Relaxed structures from a DFT study of a neutral P atom on Si's site in clean Si(001)-2×1

They can include metastable forms and reference structures, such as a clean host or a free molecule. Learned potentials proposed many of the starting structures, and made any amorphous part.

A slab (H32PSi223, net moment 1 μB), relaxed in r2SCAN+rVV10 with the first 64 atoms held:
256
Lattice="15.3748 0 0 0 15.3748 0 0 0 32.5" pbc="T T F"
H 1.133 1.922 6
H 2.711 1.922 6
H 4.977 1.922 6
H 6.554 1.922 6
H 8.82 1.922 6
H 10.398 1.922 6
H 12.664 1.922 6
H 14.242 1.922 6
H 1.133 5.766 6
H 2.711 5.766 6
H 4.977 5.766 6
H 6.554 5.766 6
H 8.82 5.766 6
H 10.398 5.766 6
H 12.664 5.766 6
H 14.242 5.766 6
H 1.133 9.609 6
H 2.711 9.609 6
H 4.977 9.609 6
H 6.554 9.609 6
H 8.82 9.609 6
H 10.398 9.609 6
H 12.664 9.609 6
H 14.242 9.609 6
H 1.133 13.453 6
H 2.711 13.453 6
H 4.977 13.453 6
H 6.554 13.453 6
H 8.82 13.453 6
H 10.398 13.453 6
H 12.664 13.453 6
H 14.242 13.453 6
Si 0 1.922 6.968
Si 3.844 1.922 6.968
Si 7.687 1.922 6.968
Si 11.531 1.922 6.968
Si 0 5.766 6.968
Si 3.844 5.766 6.968
Si 7.687 5.766 6.968
Si 11.531 5.766 6.968
Si 0 9.609 6.968
Si 3.844 9.609 6.968
Si 7.687 9.609 6.968
Si 11.531 9.609 6.968
Si 0 13.453 6.968
Si 3.844 13.453 6.968
Si 7.687 13.453 6.968
Si 11.531 13.453 6.968
Si 0 0 8.327
Si 3.844 0 8.327
Si 7.687 0 8.327
Si 11.531 0 8.327
Si 0 3.844 8.327
Si 3.844 3.844 8.327
Si 7.687 3.844 8.327
Si 11.531 3.844 8.327
Si 0 7.687 8.327
Si 3.844 7.687 8.327
Si 7.687 7.687 8.327
Si 11.531 7.687 8.327
Si 0 11.531 8.327
Si 3.844 11.531 8.327
Si 7.687 11.531 8.327
Si 11.531 11.531 8.327
Si 1.921 0 9.681
Si 5.766 0 9.688
Si 9.609 0 9.68
Si 13.453 0 9.688
Si 1.922 3.844 9.681
Si 5.766 3.844 9.688
Si 9.61 3.844 9.68
Si 13.453 3.844 9.688
Si 1.921 7.688 9.681
Si 5.765 7.688 9.688
Si 9.609 7.687 9.68
Si 13.453 7.687 9.688
Si 1.922 11.531 9.681
Si 5.766 11.531 9.688
Si 9.61 11.531 9.68
Si 13.453 11.531 9.688
Si 1.921 1.922 11.036
Si 5.766 1.922 11.049
Si 9.61 1.922 11.035
Si 13.453 1.922 11.049
Si 1.921 5.766 11.036
Si 5.766 5.766 11.049
Si 9.61 5.765 11.036
Si 13.453 5.765 11.049
Si 1.921 9.61 11.036
Si 5.766 9.61 11.049
Si 9.61 9.61 11.035
Si 13.453 9.609 11.049
Si 1.92 13.453 11.036
Si 5.766 13.453 11.049
Si 9.61 13.453 11.036
Si 13.454 13.453 11.05
Si 0.007 1.921 12.402
Si 3.835 1.921 12.401
Si 7.696 1.921 12.401
Si 11.523 1.922 12.401
Si 0.007 5.765 12.402
Si 3.836 5.766 12.401
Si 7.696 5.765 12.401
Si 11.523 5.766 12.401
Si 0.007 9.609 12.402
Si 3.835 9.61 12.401
Si 7.696 9.61 12.401
Si 11.523 9.61 12.401
Si 0.007 13.453 12.404
Si 3.835 13.454 12.4
Si 7.696 13.452 12.401
Si 11.524 13.454 12.401
Si 0.013 0.001 13.762
Si 3.834 0 13.759
Si 7.705 -0.001 13.759
Si 11.523 0 13.761
Si 0.008 3.843 13.762
Si 3.828 3.844 13.758
Si 7.697 3.843 13.76
Si 11.515 3.844 13.76
Si 0.015 7.687 13.761
Si 3.835 7.688 13.759
Si 7.706 7.688 13.758
Si 11.523 7.688 13.761
Si 0.008 11.53 13.763
Si 3.827 11.533 13.759
Si 7.697 11.531 13.761
Si 11.516 11.532 13.76
Si 1.925 -0.001 15.145
Si 13.455 0.002 15.099
Si 1.918 3.842 15.145
Si 5.761 3.842 15.091
Si 9.606 3.843 15.145
Si 13.447 3.843 15.094
Si 1.926 7.688 15.144
Si 5.772 7.689 15.089
Si 9.615 7.689 15.145
Si 13.457 7.689 15.096
Si 1.919 11.53 15.146
Si 5.76 11.533 15.091
Si 9.607 11.533 15.146
Si 13.447 11.532 15.096
Si 5.771 15.373 15.089
Si 9.615 15.373 15.145
Si 5.765 1.918 16.437
Si 13.448 1.925 16.448
Si 5.768 5.766 16.435
Si 13.452 5.765 16.442
Si 5.767 9.611 16.437
Si 13.454 9.61 16.445
Si 5.767 13.454 16.441
Si 13.448 13.454 16.447
Si 1.921 1.921 16.515
Si 9.61 1.92 16.515
Si 1.922 5.765 16.512
Si 9.612 5.766 16.513
Si 1.926 9.608 16.517
Si 9.613 9.611 16.515
Si 1.918 13.452 16.515
Si 9.61 13.453 16.518
Si 3.884 1.914 17.834
Si 7.648 1.912 17.831
Si 11.564 1.923 17.847
Si 15.336 1.923 17.838
Si 3.885 5.764 17.83
Si 7.65 5.767 17.831
Si 11.569 5.766 17.84
Si 15.337 5.766 17.835
Si 3.889 9.605 17.838
Si 7.651 9.619 17.831
Si 11.571 9.614 17.842
Si 15.34 9.612 17.838
Si 3.879 13.451 17.831
Si 7.65 13.453 17.839
Si 11.566 13.455 17.847
Si 15.332 13.453 17.839
Si 11.555 0.003 19.209
Si 15.284 0.001 19.196
Si 3.923 3.842 19.183
Si 7.655 3.838 19.179
Si 11.602 3.848 19.206
Si 15.342 3.846 19.195
Si 3.885 7.679 19.196
Si 7.618 7.695 19.181
Si 11.573 7.688 19.196
Si 15.302 7.688 19.192
Si 3.928 11.531 19.19
Si 7.659 11.533 19.201
Si 11.606 11.533 19.208
Si 15.34 11.533 19.2
Si 3.87 15.367 19.195
Si 7.608 15.372 19.2
Si 1.957 3.842 20.43
Si 9.618 3.836 20.447
Si 1.901 7.684 20.435
Si 9.584 7.725 20.43
Si 1.956 11.531 20.43
Si 1.883 15.371 20.433
Si 9.573 -0.001 20.456
Si 9.634 11.541 20.456
Si 5.8 3.82 20.647
Si 13.417 0.004 20.678
Si 13.482 3.844 20.668
Si 5.757 7.699 20.661
Si 13.434 7.696 20.665
Si 5.794 11.533 20.663
Si 13.481 11.533 20.676
Si 5.73 15.357 20.663
Si 9.642 5.793 21.722
Si 1.911 1.921 21.761
Si 9.592 1.923 21.79
Si 1.958 5.761 21.766
Si 1.93 9.609 21.763
Si 9.618 9.623 21.788
Si 1.919 13.45 21.769
Si 9.603 13.458 21.788
Si 5.791 5.749 22.028
Si 5.741 1.907 22.054
Si 13.441 1.929 22.079
Si 13.47 5.772 22.054
Si 5.768 9.616 22.066
Si 13.456 9.609 22.078
Si 5.767 13.443 22.078
Si 13.445 13.457 22.078
P 7.849 5.804 23.176
Si 0.104 1.819 23.314
Si 7.751 1.785 23.303
Si 3.72 2.021 23.302
Si 11.404 2.032 23.317
Si 3.776 5.651 23.331
Si 11.425 5.695 23.281
Si 0.132 5.871 23.306
Si 0.121 9.501 23.307
Si 7.793 9.477 23.296
Si 3.74 9.72 23.306
Si 11.428 9.726 23.321
Si 3.732 13.339 23.313
Si 11.416 13.357 23.319
Si 7.795 13.53 23.321
Si 0.105 13.558 23.313
Si 8.684 3.81 23.914
Si 10.537 0.005 24.039
Si 1.004 3.841 24.048
Si 2.877 7.686 24.043
Si 10.559 7.702 24.032
Si 0.995 11.532 24.048
Si 8.679 11.495 24.039
Si 2.843 15.366 24.043
Si 10.859 3.89 24.734
Si 8.293 7.591 24.706
Si 0.624 0 24.765
Si 3.228 3.83 24.775
Si 0.655 7.684 24.761
Si 3.217 11.527 24.772
Si 10.894 11.538 24.766
Si 8.32 15.363 24.764

A slab (H32PSi223, net moment 1 μB), relaxed in r2SCAN+rVV10 with the first 64 atoms held:
256
Lattice="15.3748 0 0 0 15.3748 0 0 0 32.5" pbc="T T F"
H 1.133 1.922 6
H 2.711 1.922 6
H 4.977 1.922 6
H 6.554 1.922 6
H 8.82 1.922 6
H 10.398 1.922 6
H 12.664 1.922 6
H 14.242 1.922 6
H 1.133 5.766 6
H 2.711 5.766 6
H 4.977 5.766 6
H 6.554 5.766 6
H 8.82 5.766 6
H 10.398 5.766 6
H 12.664 5.766 6
H 14.242 5.766 6
H 1.133 9.609 6
H 2.711 9.609 6
H 4.977 9.609 6
H 6.554 9.609 6
H 8.82 9.609 6
H 10.398 9.609 6
H 12.664 9.609 6
H 14.242 9.609 6
H 1.133 13.453 6
H 2.711 13.453 6
H 4.977 13.453 6
H 6.554 13.453 6
H 8.82 13.453 6
H 10.398 13.453 6
H 12.664 13.453 6
H 14.242 13.453 6
Si 0 1.922 6.968
Si 3.844 1.922 6.968
Si 7.687 1.922 6.968
Si 11.531 1.922 6.968
Si 0 5.766 6.968
Si 3.844 5.766 6.968
Si 7.687 5.766 6.968
Si 11.531 5.766 6.968
Si 0 9.609 6.968
Si 3.844 9.609 6.968
Si 7.687 9.609 6.968
Si 11.531 9.609 6.968
Si 0 13.453 6.968
Si 3.844 13.453 6.968
Si 7.687 13.453 6.968
Si 11.531 13.453 6.968
Si 0 0 8.327
Si 3.844 0 8.327
Si 7.687 0 8.327
Si 11.531 0 8.327
Si 0 3.844 8.327
Si 3.844 3.844 8.327
Si 7.687 3.844 8.327
Si 11.531 3.844 8.327
Si 0 7.687 8.327
Si 3.844 7.687 8.327
Si 7.687 7.687 8.327
Si 11.531 7.687 8.327
Si 0 11.531 8.327
Si 3.844 11.531 8.327
Si 7.687 11.531 8.327
Si 11.531 11.531 8.327
Si 1.922 0 9.68
Si 5.766 0 9.688
Si 9.609 0 9.68
Si 13.453 -0.001 9.689
Si 1.922 3.843 9.68
Si 5.765 3.843 9.688
Si 9.609 3.843 9.68
Si 13.453 3.843 9.688
Si 1.922 7.688 9.68
Si 5.766 7.688 9.688
Si 9.61 7.688 9.68
Si 13.453 7.688 9.688
Si 1.922 11.531 9.68
Si 5.765 11.532 9.688
Si 9.609 11.531 9.68
Si 13.453 11.532 9.689
Si 1.922 1.922 11.035
Si 5.766 1.921 11.049
Si 9.61 1.921 11.035
Si 13.453 1.921 11.049
Si 1.922 5.766 11.035
Si 5.766 5.766 11.049
Si 9.61 5.766 11.035
Si 13.453 5.766 11.049
Si 1.922 9.61 11.035
Si 5.766 9.61 11.049
Si 9.61 9.61 11.035
Si 13.453 9.61 11.049
Si 1.922 13.453 11.035
Si 9.609 13.453 11.035
Si 5.766 13.453 11.051
Si 13.453 13.453 11.053
Si 0.008 1.92 12.401
Si 3.835 1.921 12.401
Si 7.696 1.92 12.401
Si 11.523 1.921 12.401
Si 0.009 5.766 12.401
Si 3.835 5.765 12.4
Si 7.696 5.766 12.4
Si 11.523 5.765 12.401
Si 0.008 9.61 12.401
Si 3.835 9.611 12.401
Si 7.696 9.61 12.401
Si 11.523 9.611 12.401
Si 0.011 13.453 12.404
Si 3.835 13.453 12.402
Si 7.696 13.453 12.402
Si 11.52 13.453 12.403
Si 0.011 0 13.763
Si 3.827 0 13.761
Si 7.698 -0.001 13.762
Si 11.514 0.001 13.762
Si 0.016 3.843 13.758
Si 3.834 3.843 13.759
Si 7.705 3.843 13.757
Si 11.523 3.843 13.759
Si 0.008 7.688 13.759
Si 3.826 7.688 13.758
Si 7.698 7.688 13.759
Si 11.516 7.689 13.758
Si 0.017 11.53 13.762
Si 3.834 11.532 13.762
Si 7.705 11.531 13.76
Si 11.52 11.531 13.763
Si 1.925 3.842 15.144
Si 5.771 3.842 15.088
Si 9.614 3.842 15.144
Si 13.458 3.842 15.091
Si 1.917 7.69 15.144
Si 5.76 7.69 15.088
Si 9.606 7.689 15.144
Si 13.448 7.689 15.091
Si 5.771 11.533 15.091
Si 13.457 11.534 15.092
Si 5.761 15.373 15.091
Si 13.449 15.372 15.092
Si 1.92 0.002 15.151
Si 9.604 0.001 15.15
Si 1.927 11.531 15.151
Si 9.611 11.53 15.151
Si 5.766 1.921 16.438
Si 13.455 1.918 16.437
Si 5.766 5.766 16.431
Si 13.453 5.766 16.436
Si 5.765 9.61 16.438
Si 13.451 9.613 16.437
Si 5.766 13.453 16.442
Si 13.453 13.453 16.444
Si 1.924 1.926 16.522
Si 9.61 1.925 16.521
Si 1.915 5.766 16.51
Si 9.616 5.765 16.51
Si 1.921 9.606 16.521
Si 9.607 9.605 16.522
Si 1.918 13.453 16.52
Si 9.613 13.452 16.52
Si 3.892 1.921 17.842
Si 7.642 1.918 17.84
Si 11.576 1.916 17.835
Si 15.335 1.917 17.838
Si 3.881 5.765 17.822
Si 7.651 5.766 17.822
Si 11.574 5.767 17.836
Si 15.332 5.765 17.836
Si 3.889 9.614 17.84
Si 7.639 9.61 17.842
Si 11.571 9.614 17.838
Si 15.33 9.615 17.835
Si 3.882 13.453 17.836
Si 7.65 13.453 17.836
Si 11.573 13.451 17.845
Si 15.333 13.455 17.845
Si 11.615 0 19.203
Si 15.339 0.002 19.206
Si 11.581 3.839 19.186
Si 15.292 3.84 19.192
Si 3.87 3.857 19.193
Si 7.622 3.854 19.188
Si 3.91 7.677 19.188
Si 7.662 7.674 19.193
Si 11.614 7.691 19.192
Si 15.325 7.692 19.186
Si 3.871 11.534 19.199
Si 7.61 11.533 19.196
Si 11.567 11.529 19.205
Si 15.29 11.532 19.202
Si 3.921 15.373 19.196
Si 7.66 15.372 19.199
Si 1.951 0 20.442
Si 1.891 3.832 20.433
Si 9.598 3.826 20.418
Si 1.934 7.706 20.418
Si 9.641 7.699 20.434
Si 1.889 11.537 20.443
Si 9.58 11.531 20.442
Si 9.641 15.369 20.444
Si 5.795 0.002 20.66
Si 13.481 0.004 20.684
Si 5.742 3.843 20.659
Si 13.429 3.842 20.674
Si 5.79 7.688 20.659
Si 13.477 7.689 20.674
Si 5.736 11.53 20.66
Si 13.424 11.527 20.684
Si 1.92 5.776 21.717
Si 9.611 5.755 21.717
Si 1.931 1.92 21.777
Si 9.615 1.92 21.767
Si 1.917 9.612 21.766
Si 9.601 9.612 21.778
Si 9.608 13.449 21.778
Si 1.921 13.456 21.778
P 5.765 5.765 22.027
Si 5.771 1.922 22.079
Si 13.454 1.93 22.088
Si 13.453 5.765 22.071
Si 5.76 9.609 22.078
Si 13.451 9.601 22.089
Si 5.765 13.453 22.076
Si 13.452 13.453 22.081
Si 7.799 5.658 23.24
Si 3.732 5.872 23.24
Si 3.747 1.787 23.311
Si 11.413 1.824 23.324
Si 0.124 2.031 23.317
Si 7.803 2.027 23.296
Si 0.135 5.673 23.293
Si 11.396 5.858 23.293
Si 3.728 9.505 23.295
Si 11.407 9.501 23.319
Si 0.119 9.707 23.323
Si 7.784 9.745 23.31
Si 0.11 13.352 23.317
Si 7.795 13.352 23.312
Si 3.734 13.553 23.312
Si 11.419 13.553 23.316
Si 0.994 0 24.049
Si 8.673 0.002 24.045
Si 2.905 3.826 24.009
Si 10.497 3.847 24.032
Si 1.033 7.684 24.032
Si 8.625 7.705 24.006
Si 2.857 11.528 24.049
Si 10.534 11.531 24.05
Si 0.688 3.863 24.743
Si 8.251 3.857 24.748
Si 3.278 7.674 24.746
Si 10.841 7.667 24.743
Si 10.892 0 24.762
Si 0.636 11.531 24.764
Si 8.31 11.544 24.777
Si 3.218 15.362 24.775

A slab (H32PSi223, net moment 1 μB), relaxed in r2SCAN+rVV10 with the first 64 atoms held:
256
Lattice="15.3748 0 0 0 15.3748 0 0 0 32.5" pbc="T T F"
H 1.133 1.922 6
H 2.711 1.922 6
H 4.977 1.922 6
H 6.554 1.922 6
H 8.82 1.922 6
H 10.398 1.922 6
H 12.664 1.922 6
H 14.242 1.922 6
H 1.133 5.766 6
H 2.711 5.766 6
H 4.977 5.766 6
H 6.554 5.766 6
H 8.82 5.766 6
H 10.398 5.766 6
H 12.664 5.766 6
H 14.242 5.766 6
H 1.133 9.609 6
H 2.711 9.609 6
H 4.977 9.609 6
H 6.554 9.609 6
H 8.82 9.609 6
H 10.398 9.609 6
H 12.664 9.609 6
H 14.242 9.609 6
H 1.133 13.453 6
H 2.711 13.453 6
H 4.977 13.453 6
H 6.554 13.453 6
H 8.82 13.453 6
H 10.398 13.453 6
H 12.664 13.453 6
H 14.242 13.453 6
Si 0 1.922 6.968
Si 3.844 1.922 6.968
Si 7.687 1.922 6.968
Si 11.531 1.922 6.968
Si 0 5.766 6.968
Si 3.844 5.766 6.968
Si 7.687 5.766 6.968
Si 11.531 5.766 6.968
Si 0 9.609 6.968
Si 3.844 9.609 6.968
Si 7.687 9.609 6.968
Si 11.531 9.609 6.968
Si 0 13.453 6.968
Si 3.844 13.453 6.968
Si 7.687 13.453 6.968
Si 11.531 13.453 6.968
Si 0 0 8.327
Si 3.844 0 8.327
Si 7.687 0 8.327
Si 11.531 0 8.327
Si 0 3.844 8.327
Si 3.844 3.844 8.327
Si 7.687 3.844 8.327
Si 11.531 3.844 8.327
Si 0 7.687 8.327
Si 3.844 7.687 8.327
Si 7.687 7.687 8.327
Si 11.531 7.687 8.327
Si 0 11.531 8.327
Si 3.844 11.531 8.327
Si 7.687 11.531 8.327
Si 11.531 11.531 8.327
Si 1.922 0 9.68
Si 5.765 0 9.688
Si 9.609 0 9.68
Si 13.453 -0.001 9.689
Si 1.922 3.843 9.68
Si 5.766 3.843 9.688
Si 9.61 3.843 9.68
Si 13.453 3.843 9.688
Si 1.922 7.688 9.68
Si 5.765 7.688 9.688
Si 9.609 7.688 9.68
Si 13.453 7.688 9.688
Si 1.922 11.531 9.68
Si 5.766 11.531 9.688
Si 9.609 11.531 9.68
Si 13.453 11.532 9.689
Si 1.922 1.921 11.035
Si 5.766 1.921 11.05
Si 9.61 1.921 11.035
Si 13.453 1.921 11.049
Si 1.921 5.766 11.035
Si 5.766 5.766 11.049
Si 9.61 5.765 11.035
Si 13.453 5.766 11.049
Si 1.922 9.61 11.035
Si 5.766 9.61 11.05
Si 9.61 9.61 11.035
Si 13.453 9.61 11.049
Si 1.922 13.453 11.035
Si 9.609 13.453 11.035
Si 5.766 13.453 11.05
Si 13.453 13.453 11.053
Si 0.008 1.921 12.401
Si 3.835 1.92 12.401
Si 7.696 1.921 12.401
Si 11.523 1.921 12.401
Si 0.008 5.765 12.401
Si 3.835 5.766 12.4
Si 7.696 5.765 12.4
Si 11.523 5.766 12.401
Si 0.008 9.61 12.401
Si 3.835 9.61 12.401
Si 7.696 9.611 12.401
Si 11.523 9.61 12.401
Si 0.011 13.453 12.404
Si 3.835 13.453 12.402
Si 7.696 13.452 12.402
Si 11.52 13.453 12.404
Si 0.017 0 13.762
Si 3.833 0 13.762
Si 7.705 -0.001 13.76
Si 11.52 0.001 13.763
Si 0.008 3.842 13.759
Si 3.826 3.843 13.758
Si 7.698 3.843 13.759
Si 11.516 3.843 13.758
Si 0.015 7.688 13.758
Si 3.833 7.688 13.759
Si 7.705 7.688 13.757
Si 11.523 7.689 13.759
Si 0.011 11.53 13.763
Si 3.826 11.532 13.76
Si 7.698 11.531 13.762
Si 11.514 11.531 13.762
Si 1.917 3.842 15.144
Si 5.76 3.842 15.088
Si 9.606 3.842 15.144
Si 13.448 3.842 15.091
Si 1.925 7.689 15.144
Si 5.771 7.69 15.088
Si 9.614 7.689 15.144
Si 13.458 7.689 15.092
Si 5.76 11.533 15.091
Si 13.449 11.534 15.092
Si 5.771 15.373 15.091
Si 13.457 15.372 15.092
Si 1.927 0 15.151
Si 9.611 0.001 15.151
Si 1.92 11.53 15.151
Si 9.605 11.531 15.15
Si 5.765 1.921 16.437
Si 13.45 1.918 16.437
Si 5.766 5.766 16.431
Si 13.453 5.765 16.437
Si 5.766 9.61 16.437
Si 13.456 9.613 16.437
Si 5.766 13.453 16.442
Si 13.453 13.453 16.445
Si 1.921 1.925 16.521
Si 9.607 1.926 16.522
Si 1.915 5.765 16.51
Si 9.617 5.766 16.51
Si 1.924 9.605 16.522
Si 9.61 9.606 16.521
Si 1.918 13.452 16.52
Si 9.613 13.454 16.52
Si 3.889 1.917 17.84
Si 7.639 1.922 17.841
Si 11.572 1.917 17.838
Si 15.33 1.916 17.835
Si 3.881 5.766 17.822
Si 7.651 5.766 17.822
Si 11.574 5.764 17.836
Si 15.332 5.767 17.837
Si 3.892 9.609 17.841
Si 7.642 9.614 17.839
Si 11.576 9.615 17.835
Si 15.334 9.614 17.838
Si 3.881 13.453 17.835
Si 7.65 13.453 17.835
Si 11.573 13.454 17.845
Si 15.333 13.451 17.845
Si 11.567 0.002 19.206
Si 15.29 0 19.203
Si 11.614 3.84 19.192
Si 15.325 3.839 19.186
Si 3.909 3.854 19.188
Si 7.662 3.857 19.193
Si 3.87 7.674 19.193
Si 7.622 7.678 19.187
Si 11.581 7.692 19.186
Si 15.292 7.692 19.193
Si 3.921 11.533 19.195
Si 7.66 11.534 19.199
Si 11.615 11.531 19.203
Si 15.339 11.529 19.206
Si 3.871 15.372 19.199
Si 7.61 15.373 19.196
Si 9.58 0 20.442
Si 1.934 3.826 20.418
Si 9.641 3.832 20.434
Si 1.891 7.7 20.433
Si 9.598 7.706 20.418
Si 1.951 11.532 20.441
Si 9.642 11.536 20.444
Si 1.889 15.369 20.443
Si 5.736 0.002 20.659
Si 13.424 0.004 20.685
Si 5.79 3.843 20.658
Si 13.477 3.842 20.675
Si 5.742 7.688 20.658
Si 13.429 7.689 20.675
Si 5.795 11.53 20.659
Si 13.481 11.527 20.685
Si 1.92 5.756 21.716
Si 9.611 5.776 21.716
Si 1.917 1.919 21.767
Si 9.601 1.919 21.779
Si 1.932 9.613 21.778
Si 9.613 9.612 21.768
Si 1.922 13.45 21.777
Si 9.609 13.456 21.777
P 5.766 5.766 22.026
Si 5.76 1.922 22.078
Si 13.451 1.93 22.09
Si 13.453 5.766 22.071
Si 5.771 9.61 22.077
Si 13.454 9.601 22.09
Si 5.765 13.453 22.075
Si 13.452 13.453 22.082
Si 3.733 5.66 23.24
Si 7.799 5.873 23.24
Si 0.119 1.821 23.323
Si 7.783 1.786 23.31
Si 3.729 2.028 23.295
Si 11.407 2.032 23.321
Si 11.394 5.676 23.292
Si 0.136 5.855 23.293
Si 0.125 9.498 23.318
Si 7.801 9.504 23.296
Si 3.749 9.746 23.31
Si 11.411 9.711 23.324
Si 3.735 13.353 23.312
Si 11.418 13.354 23.317
Si 0.112 13.552 23.316
Si 7.796 13.553 23.31
Si 2.859 0.004 24.048
Si 1.033 3.843 24.032
Si 8.625 3.825 24.006
Si 2.908 7.707 24.007
Si 10.496 7.688 24.031
Si 0.997 11.528 24.05
Si 8.672 11.527 24.046
Si 10.534 0.003 24.051
Si 3.28 3.859 24.747
Si 10.841 3.868 24.743
Si 0.693 7.664 24.742
Si 8.249 7.673 24.749
Si 3.221 11.545 24.777
Si 10.89 11.535 24.764
Si 0.638 15.372 24.763
Si 8.309 15.361 24.775
